Relaxed structures: Pm-3m Mg3NF3(100) on Fd-3m Ge(110)

4 cells of Mg3NF3(100) on 3 of Ge(110), with [011] along [001]; the film is strained by +1.5% and −4.3% in the plane and +0.9% along its normal. The learned potential PET-MAD placed the film on the substrate, for up to three pairs of terminations. DFT then relaxed up to 6 Å on each side of the interface, with the rest of the substrate held and the rest of the film rigid, and the same atoms of each slab alone.

The interface (60 F, 66 Ge, 6 H, 60 Mg and 20 N atoms), relaxed in r2SCAN+rVV10:
212
Lattice="0 5.658 0 -12.0024 0 0 0 0 56" pbc="T T F"
H -11.991 1.942 6.564
H -7.991 1.942 6.564
H -3.99 1.942 6.564
H -10.001 5.136 6.56
H -6 5.136 6.56
H -1.999 5.136 6.56
Ge -11.999 2.852 7.806
Ge -7.998 2.852 7.806
Ge -3.997 2.852 7.806
Ge -9.998 4.229 7.806
Ge -5.997 4.229 7.806
Ge -1.997 4.229 7.806
Ge -9.998 0.001 9.777
Ge -5.998 0.001 9.777
Ge -1.997 0.001 9.777
Ge -11.998 1.418 9.777
Ge -7.998 1.418 9.777
Ge -3.997 1.418 9.777
Ge -12.001 2.829 11.78
Ge -8 2.829 11.78
Ge -3.999 2.829 11.78
Ge -9.999 4.246 11.779
Ge -5.999 4.246 11.779
Ge -1.998 4.246 11.779
Ge -10.002 0 13.78
Ge -6.001 0 13.78
Ge -2 0 13.78
Ge -8.002 1.415 13.78
Ge -4.001 1.415 13.78
Ge 0 1.415 13.78
Ge -8.002 2.829 15.78
Ge -4.001 2.829 15.78
Ge 0 2.829 15.78
Ge -10.002 4.244 15.78
Ge -6.001 4.244 15.78
Ge -2 4.244 15.78
Ge -10.002 0 17.781
Ge -6.001 0 17.781
Ge -2 0 17.781
Ge -8.002 1.415 17.781
Ge -4.001 1.415 17.781
Ge 0 1.415 17.781
Ge -8.002 2.829 19.781
Ge -4.001 2.829 19.781
Ge 0 2.829 19.781
Ge -10.002 4.244 19.781
Ge -6.001 4.244 19.781
Ge -2 4.244 19.781
Ge -10.002 0 21.782
Ge -6.001 0 21.782
Ge -2 0 21.782
Ge -8.002 1.415 21.782
Ge -4.001 1.415 21.782
Ge 0 1.415 21.782
Ge -7.974 2.85 23.752
Ge -4.021 2.847 23.753
Ge -10.024 4.226 23.754
Ge -1.972 4.224 23.753
Ge -11.999 2.786 23.866
Ge -5.997 4.285 23.865
Ge -10.034 0.065 25.676
Ge -1.953 0.06 25.681
Ge -7.959 1.359 25.684
Ge -4.027 1.354 25.68
Ge -11.998 1.546 26.037
Ge -5.996 5.535 26.028
Ge -8.219 2.61 27.715
Ge -3.751 2.568 27.729
Ge -9.752 4.527 27.735
Ge -2.22 4.487 27.724
Ge -11.975 3.505 28.128
Ge -5.972 3.591 28.125
N -11.955 3.469 30.206
N -5.954 3.647 30.2
F -11.951 0.676 30.334
F -5.95 0.781 30.332
Mg -7.509 2.136 30.342
Mg -4.391 2.128 30.342
Mg -10.391 4.988 30.338
Mg -1.509 4.981 30.338
Mg -10.386 2.101 30.415
Mg -1.51 2.094 30.436
Mg -7.511 5.023 30.431
Mg -4.385 5.016 30.408
N -8.948 0.734 30.578
N -2.947 0.725 30.579
F -8.949 3.562 30.691
F -2.951 3.554 30.693
F -7.377 2.176 32.535
F -4.52 2.172 32.532
F -10.522 4.947 32.533
F -1.376 4.942 32.536
Mg -8.952 0.735 32.583
Mg -2.951 0.721 32.583
F -10.517 2.149 32.553
F -1.381 2.147 32.555
Mg -11.949 3.55 32.575
Mg -5.947 3.568 32.576
F -7.382 4.969 32.553
F -4.514 4.965 32.552
F -11.949 0.727 34.691
N -8.949 0.73 34.665
F -5.948 0.731 34.691
N -2.948 0.728 34.665
Mg -10.455 2.144 34.675
Mg -7.441 2.147 34.664
Mg -4.455 2.146 34.664
Mg -1.441 2.143 34.674
N -11.949 3.555 34.687
F -8.948 3.559 34.655
N -5.948 3.561 34.687
F -2.947 3.557 34.655
Mg -10.456 4.969 34.664
Mg -7.442 4.973 34.674
Mg -4.454 4.972 34.676
Mg -1.44 4.969 34.665
Mg -8.948 0.729 36.787
Mg -2.946 0.729 36.787
F -10.448 2.143 36.787
F -7.447 2.143 36.787
F -4.447 2.143 36.787
F -1.446 2.143 36.787
Mg -11.948 3.558 36.787
Mg -5.947 3.558 36.787
F -10.448 4.973 36.787
F -7.447 4.973 36.787
F -4.447 4.973 36.787
F -1.446 4.973 36.787
F -11.948 0.729 38.897
N -8.948 0.729 38.897
F -5.947 0.729 38.897
N -2.946 0.729 38.897
Mg -10.448 2.143 38.897
Mg -7.447 2.143 38.897
Mg -4.447 2.143 38.897
Mg -1.446 2.143 38.897
N -11.948 3.558 38.897
F -8.948 3.558 38.897
N -5.947 3.558 38.897
F -2.946 3.558 38.897
Mg -10.448 4.973 38.897
Mg -7.447 4.973 38.897
Mg -4.447 4.973 38.897
Mg -1.446 4.973 38.897
Mg -8.948 0.729 41.007
Mg -2.946 0.729 41.007
F -10.448 2.143 41.007
F -7.447 2.143 41.007
F -4.447 2.143 41.007
F -1.446 2.143 41.007
Mg -11.948 3.558 41.007
Mg -5.947 3.558 41.007
F -10.448 4.973 41.007
F -7.447 4.973 41.007
F -4.447 4.973 41.007
F -1.446 4.973 41.007
F -11.948 0.729 43.116
N -8.948 0.729 43.116
F -5.947 0.729 43.116
N -2.946 0.729 43.116
Mg -10.448 2.143 43.116
Mg -7.447 2.143 43.116
Mg -4.447 2.143 43.116
Mg -1.446 2.143 43.116
N -11.948 3.558 43.116
F -8.948 3.558 43.116
N -5.947 3.558 43.116
F -2.946 3.558 43.116
Mg -10.448 4.973 43.116
Mg -7.447 4.973 43.116
Mg -4.447 4.973 43.116
Mg -1.446 4.973 43.116
Mg -8.949 0.728 45.227
Mg -2.948 0.728 45.227
F -10.451 2.142 45.225
F -7.449 2.143 45.225
F -4.449 2.142 45.225
F -1.448 2.143 45.225
Mg -11.95 3.557 45.227
Mg -5.949 3.557 45.227
F -10.449 4.972 45.225
F -7.45 4.971 45.225
F -4.448 4.972 45.225
F -1.449 4.971 45.225
F -11.951 0.727 47.317
N -8.95 0.727 47.33
F -5.95 0.727 47.317
N -2.949 0.727 47.33
N -11.951 3.556 47.33
F -8.95 3.556 47.317
N -5.949 3.556 47.33
F -2.949 3.556 47.317
Mg -10.452 2.141 47.356
Mg -7.451 2.143 47.357
Mg -4.451 2.141 47.356
Mg -1.45 2.143 47.357
Mg -10.451 4.972 47.357
Mg -7.451 4.97 47.356
Mg -4.45 4.972 47.357
Mg -1.45 4.97 47.356
Mg -8.95 0.727 49.396
Mg -2.949 0.727 49.396
Mg -11.951 3.556 49.396
Mg -5.949 3.556 49.396
F -10.453 2.142 49.466
F -7.452 2.143 49.466
F -4.452 2.142 49.466
F -1.451 2.143 49.466
F -10.453 4.972 49.466
F -7.452 4.971 49.466
F -4.452 4.972 49.466
F -1.451 4.971 49.466

The strained slab of Pm-3m Mg3NF3(100) alone (60 F, 60 Mg and 20 N atoms), relaxed in r2SCAN+rVV10:
140
Lattice="0 5.658 0 -12.0024 0 0 0 0 33.6" pbc="T T F"
F -11.942 0.73 7.172
F -5.941 0.73 7.172
F -8.941 3.559 7.172
F -2.94 3.559 7.172
Mg -10.442 2.145 7.411
Mg -7.441 2.145 7.411
Mg -4.441 2.145 7.411
Mg -1.44 2.145 7.411
Mg -10.442 4.974 7.411
Mg -7.441 4.974 7.411
Mg -4.441 4.974 7.411
Mg -1.44 4.974 7.411
N -8.942 0.73 7.451
N -2.94 0.73 7.451
N -11.942 3.559 7.451
N -5.941 3.559 7.451
F -10.442 2.144 9.544
F -7.441 2.146 9.544
F -4.44 2.144 9.544
F -1.44 2.146 9.544
F -10.442 4.975 9.544
F -7.441 4.973 9.544
F -4.441 4.975 9.544
F -1.44 4.973 9.544
Mg -8.941 0.73 9.553
Mg -2.939 0.73 9.553
Mg -11.941 3.559 9.553
Mg -5.94 3.559 9.553
F -11.94 0.731 11.664
N -8.94 0.731 11.667
F -5.939 0.731 11.664
N -2.939 0.731 11.667
Mg -10.44 2.145 11.669
Mg -7.44 2.145 11.669
Mg -4.439 2.145 11.669
Mg -1.438 2.145 11.669
N -11.941 3.56 11.667
F -8.94 3.56 11.664
N -5.939 3.56 11.667
F -2.939 3.56 11.664
Mg -10.44 4.974 11.669
Mg -7.44 4.974 11.669
Mg -4.439 4.974 11.669
Mg -1.438 4.974 11.669
Mg -8.939 0.731 13.784
Mg -2.938 0.731 13.784
F -10.439 2.146 13.784
F -7.438 2.146 13.784
F -4.438 2.146 13.784
F -1.437 2.146 13.784
Mg -11.939 3.56 13.784
Mg -5.938 3.56 13.784
F -10.439 4.975 13.784
F -7.438 4.975 13.784
F -4.438 4.975 13.784
F -1.437 4.975 13.784
F -11.939 0.731 15.893
N -8.939 0.731 15.893
F -5.938 0.731 15.893
N -2.938 0.731 15.893
Mg -10.439 2.146 15.893
Mg -7.438 2.146 15.893
Mg -4.438 2.146 15.893
Mg -1.437 2.146 15.893
N -11.939 3.56 15.893
F -8.939 3.56 15.893
N -5.938 3.56 15.893
F -2.938 3.56 15.893
Mg -10.439 4.975 15.893
Mg -7.438 4.975 15.893
Mg -4.438 4.975 15.893
Mg -1.437 4.975 15.893
Mg -8.939 0.731 18.003
Mg -2.938 0.731 18.003
F -10.439 2.146 18.003
F -7.438 2.146 18.003
F -4.438 2.146 18.003
F -1.437 2.146 18.003
Mg -11.939 3.56 18.003
Mg -5.938 3.56 18.003
F -10.439 4.975 18.003
F -7.438 4.975 18.003
F -4.438 4.975 18.003
F -1.437 4.975 18.003
F -11.939 0.731 20.113
N -8.939 0.731 20.113
F -5.938 0.731 20.113
N -2.938 0.731 20.113
Mg -10.439 2.146 20.113
Mg -7.438 2.146 20.113
Mg -4.438 2.146 20.113
Mg -1.437 2.146 20.113
N -11.939 3.56 20.113
F -8.939 3.56 20.113
N -5.938 3.56 20.113
F -2.938 3.56 20.113
Mg -10.439 4.975 20.113
Mg -7.438 4.975 20.113
Mg -4.438 4.975 20.113
Mg -1.437 4.975 20.113
Mg -8.94 0.73 22.223
Mg -2.939 0.73 22.223
F -10.442 2.144 22.222
F -7.44 2.145 22.222
F -4.441 2.144 22.222
F -1.439 2.145 22.222
Mg -11.941 3.559 22.223
Mg -5.94 3.559 22.223
F -10.441 4.974 22.222
F -7.441 4.973 22.222
F -4.439 4.974 22.222
F -1.44 4.973 22.222
F -11.942 0.73 24.314
N -8.941 0.73 24.326
F -5.941 0.73 24.314
N -2.94 0.73 24.326
N -11.942 3.559 24.326
F -8.941 3.559 24.314
N -5.941 3.559 24.326
F -2.94 3.559 24.314
Mg -10.443 2.143 24.352
Mg -7.442 2.145 24.354
Mg -4.442 2.143 24.352
Mg -1.441 2.145 24.354
Mg -10.443 4.974 24.354
Mg -7.442 4.972 24.352
Mg -4.441 4.974 24.354
Mg -1.441 4.972 24.352
Mg -8.941 0.729 26.392
Mg -2.94 0.729 26.392
Mg -11.942 3.558 26.392
Mg -5.941 3.558 26.392
F -10.444 2.144 26.462
F -7.444 2.146 26.462
F -4.443 2.144 26.462
F -1.442 2.146 26.462
F -10.444 4.975 26.462
F -7.443 4.973 26.462
F -4.443 4.975 26.462
F -1.442 4.973 26.462

The interface (60 F, 66 Ge, 6 H, 60 Mg and 20 N atoms), relaxed in r2SCAN+rVV10:
212
Lattice="0 5.658 0 -12.0024 0 0 0 0 57.6" pbc="T T F"
H -11.991 1.942 7.047
H -7.991 1.942 7.047
H -3.99 1.942 7.047
H -10.001 5.136 7.043
H -6 5.136 7.043
H -1.999 5.136 7.043
Ge -11.999 2.852 8.289
Ge -7.998 2.852 8.289
Ge -3.997 2.852 8.289
Ge -9.998 4.229 8.289
Ge -5.997 4.229 8.289
Ge -1.997 4.229 8.289
Ge -9.998 0.001 10.261
Ge -5.998 0.001 10.261
Ge -1.997 0.001 10.261
Ge -11.998 1.418 10.26
Ge -7.998 1.418 10.26
Ge -3.997 1.418 10.26
Ge -12.001 2.829 12.263
Ge -8 2.829 12.263
Ge -3.999 2.829 12.263
Ge -9.999 4.246 12.263
Ge -5.999 4.246 12.263
Ge -1.998 4.246 12.263
Ge -10.002 0 14.263
Ge -6.001 0 14.263
Ge -2 0 14.263
Ge -8.002 1.415 14.263
Ge -4.001 1.415 14.263
Ge 0 1.415 14.263
Ge -8.002 2.829 16.264
Ge -4.001 2.829 16.264
Ge 0 2.829 16.264
Ge -10.002 4.244 16.264
Ge -6.001 4.244 16.264
Ge -2 4.244 16.264
Ge -10.002 0 18.264
Ge -6.001 0 18.264
Ge -2 0 18.264
Ge -8.002 1.415 18.264
Ge -4.001 1.415 18.264
Ge 0 1.415 18.264
Ge -8.002 2.829 20.265
Ge -4.001 2.829 20.265
Ge 0 2.829 20.265
Ge -10.002 4.244 20.265
Ge -6.001 4.244 20.265
Ge -2 4.244 20.265
Ge -10.002 0 22.265
Ge -6.001 0 22.265
Ge -2 0 22.265
Ge -8.002 1.415 22.265
Ge -4.001 1.415 22.265
Ge 0 1.415 22.265
Ge -11.993 2.803 24.291
Ge -4.006 2.804 24.29
Ge -8 2.859 24.259
Ge -1.998 4.212 24.26
Ge -10.009 4.266 24.288
Ge -5.99 4.266 24.289
Ge -9.961 0.037 26.321
Ge -6.036 0.041 26.32
Ge -3.961 1.368 26.32
Ge -0.034 1.364 26.32
Ge -8 1.542 26.307
Ge -1.999 5.521 26.317
Ge -3.862 3.164 27.966
Ge -0.12 3.163 27.962
Ge -9.864 3.926 27.998
Ge -6.122 3.926 27.993
Ge -7.991 2.452 28.648
Ge -1.989 4.611 28.666
F -3.466 2.193 31.187
F -0.484 2.193 31.186
F -9.468 5.007 31.192
F -6.483 5.007 31.191
Mg -7.976 0.774 31.279
Mg -1.975 0.768 31.284
F -9.507 2.183 31.256
F -6.445 2.182 31.255
Mg -10.976 3.602 31.303
Mg -4.976 3.601 31.303
F -3.504 5.021 31.252
F -0.447 5.02 31.25
Mg -9.478 2.183 33.349
Mg -6.474 2.183 33.349
Mg -3.474 2.188 33.342
Mg -0.475 2.188 33.342
Mg -9.475 5.013 33.341
Mg -6.476 5.013 33.341
F -10.977 0.771 33.378
N -7.976 0.767 33.354
F -4.974 0.771 33.377
N -1.974 0.776 33.355
N -10.977 3.601 33.365
F -7.976 3.597 33.369
N -4.975 3.6 33.365
F -1.974 3.603 33.367
Mg -3.477 5.018 33.351
Mg -0.472 5.018 33.351
Mg -7.975 0.767 35.47
Mg -1.974 0.775 35.471
F -9.474 2.184 35.469
F -6.477 2.183 35.469
F -3.473 2.187 35.469
F -0.475 2.187 35.469
Mg -10.976 3.6 35.472
Mg -4.975 3.6 35.472
F -9.475 5.013 35.469
F -6.476 5.013 35.469
F -3.472 5.016 35.469
F -0.476 5.017 35.469
F -10.976 0.771 37.585
N -7.975 0.771 37.585
F -4.975 0.771 37.585
N -1.974 0.771 37.585
Mg -9.476 2.186 37.585
Mg -6.475 2.186 37.585
Mg -3.474 2.186 37.585
Mg -0.474 2.186 37.585
N -10.976 3.6 37.585
F -7.975 3.6 37.585
N -4.975 3.6 37.585
F -1.974 3.6 37.585
Mg -9.476 5.015 37.585
Mg -6.475 5.015 37.585
Mg -3.474 5.015 37.585
Mg -0.474 5.015 37.585
Mg -7.975 0.771 39.694
Mg -1.974 0.771 39.694
F -9.476 2.186 39.694
F -6.475 2.186 39.694
F -3.474 2.186 39.694
F -0.474 2.186 39.694
Mg -10.976 3.6 39.694
Mg -4.975 3.6 39.694
F -9.476 5.015 39.694
F -6.475 5.015 39.694
F -3.474 5.015 39.694
F -0.474 5.015 39.694
F -10.976 0.771 41.804
N -7.975 0.771 41.804
F -4.975 0.771 41.804
N -1.974 0.771 41.804
Mg -9.476 2.186 41.804
Mg -6.475 2.186 41.804
Mg -3.474 2.186 41.804
Mg -0.474 2.186 41.804
N -10.976 3.6 41.804
F -7.975 3.6 41.804
N -4.975 3.6 41.804
F -1.974 3.6 41.804
Mg -9.476 5.015 41.804
Mg -6.475 5.015 41.804
Mg -3.474 5.015 41.804
Mg -0.474 5.015 41.804
Mg -7.975 0.771 43.914
Mg -1.974 0.771 43.914
F -9.476 2.186 43.914
F -6.475 2.186 43.914
F -3.474 2.186 43.914
F -0.474 2.186 43.914
Mg -10.976 3.6 43.914
Mg -4.975 3.6 43.914
F -9.476 5.015 43.914
F -6.475 5.015 43.914
F -3.474 5.015 43.914
F -0.474 5.015 43.914
F -10.976 0.771 46.016
N -7.975 0.77 46.023
F -4.975 0.771 46.016
N -1.974 0.77 46.023
Mg -9.477 2.185 46.03
Mg -6.476 2.186 46.031
Mg -3.476 2.185 46.03
Mg -0.475 2.186 46.031
N -10.976 3.599 46.023
F -7.976 3.6 46.016
N -4.975 3.599 46.023
F -1.974 3.6 46.016
Mg -9.477 5.015 46.031
Mg -6.476 5.014 46.03
Mg -3.476 5.015 46.031
Mg -0.475 5.014 46.03
Mg -7.978 0.77 48.146
Mg -1.976 0.77 48.146
F -9.479 2.182 48.14
F -6.477 2.184 48.14
F -3.478 2.182 48.14
F -0.475 2.184 48.14
Mg -10.978 3.599 48.146
Mg -4.977 3.599 48.146
F -9.477 5.013 48.14
F -6.479 5.011 48.14
F -3.476 5.013 48.14
F -0.477 5.011 48.14
N -7.981 0.77 50.242
N -1.98 0.77 50.242
N -10.982 3.599 50.242
N -4.981 3.599 50.242
Mg -9.482 2.184 50.3
Mg -6.48 2.184 50.302
Mg -3.48 2.184 50.3
Mg -0.478 2.184 50.302
Mg -9.48 5.013 50.302
Mg -6.481 5.013 50.3
Mg -3.479 5.013 50.302
Mg -0.48 5.013 50.3
F -10.979 0.767 50.559
F -4.977 0.767 50.559
F -7.978 3.596 50.559
F -1.977 3.596 50.559

The strained slab of Pm-3m Mg3NF3(100) alone (60 F, 60 Mg and 20 N atoms), relaxed in r2SCAN+rVV10:
140
Lattice="0 5.658 0 -12.0024 0 0 0 0 33.6" pbc="T T F"
F -9.473 2.184 7.115
F -6.47 2.184 7.115
F -3.471 2.185 7.115
F -0.47 2.186 7.115
F -9.473 5.016 7.115
F -6.47 5.015 7.115
F -3.47 5.015 7.115
F -0.47 5.014 7.115
Mg -7.971 0.771 7.216
Mg -1.97 0.771 7.216
Mg -10.972 3.6 7.216
Mg -4.97 3.6 7.216
F -10.971 0.771 9.275
N -7.971 0.771 9.268
F -4.97 0.771 9.274
N -1.97 0.771 9.268
Mg -9.471 2.185 9.25
Mg -6.47 2.186 9.25
Mg -3.47 2.185 9.25
Mg -0.469 2.186 9.25
N -10.971 3.6 9.268
F -7.971 3.6 9.275
N -4.97 3.6 9.268
F -1.97 3.6 9.275
Mg -9.471 5.014 9.25
Mg -6.47 5.014 9.25
Mg -3.47 5.015 9.25
Mg -0.469 5.014 9.25
Mg -7.97 0.771 11.377
Mg -1.969 0.771 11.377
F -9.471 2.185 11.371
F -6.47 2.186 11.371
F -3.469 2.186 11.371
F -0.468 2.186 11.371
Mg -10.971 3.6 11.377
Mg -4.969 3.6 11.377
F -9.471 5.015 11.371
F -6.47 5.014 11.371
F -3.469 5.015 11.371
F -0.469 5.015 11.371
F -10.97 0.772 13.488
N -7.969 0.772 13.488
F -4.969 0.772 13.488
N -1.968 0.772 13.488
Mg -9.47 2.186 13.488
Mg -6.469 2.186 13.488
Mg -3.468 2.186 13.488
Mg -0.468 2.186 13.488
N -10.97 3.601 13.488
F -7.969 3.601 13.488
N -4.969 3.601 13.488
F -1.968 3.601 13.488
Mg -9.47 5.015 13.488
Mg -6.469 5.015 13.488
Mg -3.468 5.015 13.488
Mg -0.468 5.015 13.488
Mg -7.969 0.772 15.598
Mg -1.968 0.772 15.598
F -9.47 2.186 15.598
F -6.469 2.186 15.598
F -3.468 2.186 15.598
F -0.468 2.186 15.598
Mg -10.97 3.601 15.598
Mg -4.969 3.601 15.598
F -9.47 5.015 15.598
F -6.469 5.015 15.598
F -3.468 5.015 15.598
F -0.468 5.015 15.598
F -10.97 0.772 17.707
N -7.969 0.772 17.707
F -4.969 0.772 17.707
N -1.968 0.772 17.707
Mg -9.47 2.186 17.707
Mg -6.469 2.186 17.707
Mg -3.468 2.186 17.707
Mg -0.468 2.186 17.707
N -10.97 3.601 17.707
F -7.969 3.601 17.707
N -4.969 3.601 17.707
F -1.968 3.601 17.707
Mg -9.47 5.015 17.707
Mg -6.469 5.015 17.707
Mg -3.468 5.015 17.707
Mg -0.468 5.015 17.707
Mg -7.969 0.772 19.817
Mg -1.968 0.772 19.817
F -9.47 2.186 19.817
F -6.469 2.186 19.817
F -3.468 2.186 19.817
F -0.468 2.186 19.817
Mg -10.97 3.601 19.817
Mg -4.969 3.601 19.817
F -9.47 5.015 19.817
F -6.469 5.015 19.817
F -3.468 5.015 19.817
F -0.468 5.015 19.817
F -10.97 0.772 21.919
N -7.969 0.771 21.926
F -4.969 0.772 21.919
N -1.968 0.771 21.926
Mg -9.471 2.186 21.933
Mg -6.47 2.187 21.934
Mg -3.469 2.186 21.933
Mg -0.469 2.187 21.934
N -10.97 3.6 21.926
F -7.97 3.601 21.919
N -4.969 3.6 21.926
F -1.968 3.601 21.919
Mg -9.471 5.016 21.934
Mg -6.47 5.015 21.933
Mg -3.47 5.016 21.934
Mg -0.469 5.015 21.933
Mg -7.971 0.77 24.049
Mg -1.97 0.77 24.049
F -9.473 2.182 24.043
F -6.47 2.184 24.043
F -3.472 2.182 24.043
F -0.469 2.184 24.043
Mg -10.972 3.599 24.049
Mg -4.971 3.599 24.049
F -9.471 5.013 24.043
F -6.473 5.011 24.043
F -3.47 5.013 24.043
F -0.471 5.011 24.043
N -7.975 0.771 26.145
N -1.974 0.771 26.145
N -10.976 3.6 26.145
N -4.974 3.6 26.145
Mg -9.476 2.185 26.203
Mg -6.473 2.184 26.205
Mg -3.474 2.185 26.203
Mg -0.472 2.184 26.205
Mg -9.474 5.013 26.205
Mg -6.475 5.014 26.203
Mg -3.473 5.013 26.205
Mg -0.474 5.014 26.203
F -10.973 0.767 26.462
F -4.971 0.767 26.462
F -7.972 3.596 26.462
F -1.971 3.596 26.462
